Relaxed surfaces of ZrNb2C2 (P-3m1)

Miller indices refer to the conventional cell with roughly a = 3.2 Å, c = 7.5 Å. A slab's termination, or an adsorbate's site, needn't be the most stable one. Unless it was free, the lattice is the bulk crystal's, which may come from another functional.

A (0001) slab (2 C, 2 Nb and 1 Zr atoms), relaxed in r2SCAN:
5
Lattice="3.2209 0 0 -1.6104 2.7894 0 0 0 20.106" pbc="T T F"
Nb 0 1.86 7.538
C 1.61 0.93 8.566
Zr 0 0 10.053
C 0 1.86 11.539
Nb 1.61 0.93 12.568

A (0001) slab with H added as an adsorbate (6 C, 1 H, 6 Nb and 3 Zr atoms), relaxed in r2SCAN with the first 9 atoms held:
16
Lattice="0 5.5787 0 -4.8313 2.7894 0 0 0 20.106" pbc="T T F"
Nb -3.221 1.86 6.288
Nb 0 1.86 6.288
Nb -1.61 4.649 6.288
C -1.61 0.93 7.316
C -3.221 3.719 7.316
C 0 3.719 7.316
Zr 0 0 8.803
Zr -1.61 2.789 8.803
Zr -3.221 5.579 8.803
C 0 1.844 10.252
C -3.234 1.867 10.251
C -1.597 4.656 10.252
Nb -1.596 0.922 11.325
Nb -3.235 3.711 11.326
Nb 0 3.736 11.326
H -0.001 0.001 12.32

A (0001) slab with H added as an adsorbate (6 C, 1 H, 6 Nb and 3 Zr atoms), relaxed in r2SCAN with the first 9 atoms held:
16
Lattice="0 5.5787 0 -4.8313 2.7894 0 0 0 20.106" pbc="T T F"
Nb -3.221 1.86 6.288
Nb 0 1.86 6.288
Nb -1.61 4.649 6.288
C -1.61 0.93 7.316
C -3.221 3.719 7.316
C 0 3.719 7.316
Zr 0 0 8.803
Zr -1.61 2.789 8.803
Zr -3.221 5.579 8.803
C 0 1.86 10.163
C -3.221 1.86 10.3
C -1.61 4.649 10.3
Nb -1.57 0.953 11.333
Nb -3.261 3.743 11.333
Nb 0 3.672 11.333
H 0 1.859 12.477

A (0001) slab with OH added as an adsorbate (6 C, 1 H, 6 Nb, 1 O and 3 Zr atoms), relaxed in r2SCAN with the first 9 atoms held:
17
Lattice="0 5.5787 0 -4.8313 2.7894 0 0 0 20.106" pbc="T T F"
Nb -3.221 1.86 6.288
Nb 0 1.86 6.288
Nb -1.61 4.649 6.288
C -1.61 0.93 7.316
C -3.221 3.719 7.316
C 0 3.719 7.316
Zr 0 0 8.803
Zr -1.61 2.789 8.803
Zr -3.221 5.579 8.803
C -3.221 1.86 10.168
C 0 1.859 10.311
C -1.611 4.649 10.31
Nb -1.654 0.955 11.342
Nb -3.221 3.669 11.342
Nb -4.788 6.533 11.342
O -3.222 1.86 12.708
H -3.223 7.439 13.668

A (0001) slab with OH added as an adsorbate (6 C, 1 H, 6 Nb, 1 O and 3 Zr atoms), relaxed in r2SCAN with the first 9 atoms held:
17
Lattice="0 5.5787 0 -4.8313 2.7894 0 0 0 20.106" pbc="T T F"
Nb -3.221 1.86 6.288
Nb 0 1.86 6.288
Nb -1.61 4.649 6.288
C -1.61 0.93 7.316
C -3.221 3.719 7.316
C 0 3.719 7.316
Zr 0 0 8.803
Zr -1.61 2.789 8.803
Zr -3.221 5.579 8.803
C 0 1.84 10.242
C -3.238 1.869 10.241
C -1.593 4.658 10.241
Nb -1.604 0.926 11.306
Nb -3.228 3.714 11.306
Nb 0 3.727 11.307
O -0.001 0.001 12.646
H -0.002 0.003 13.603
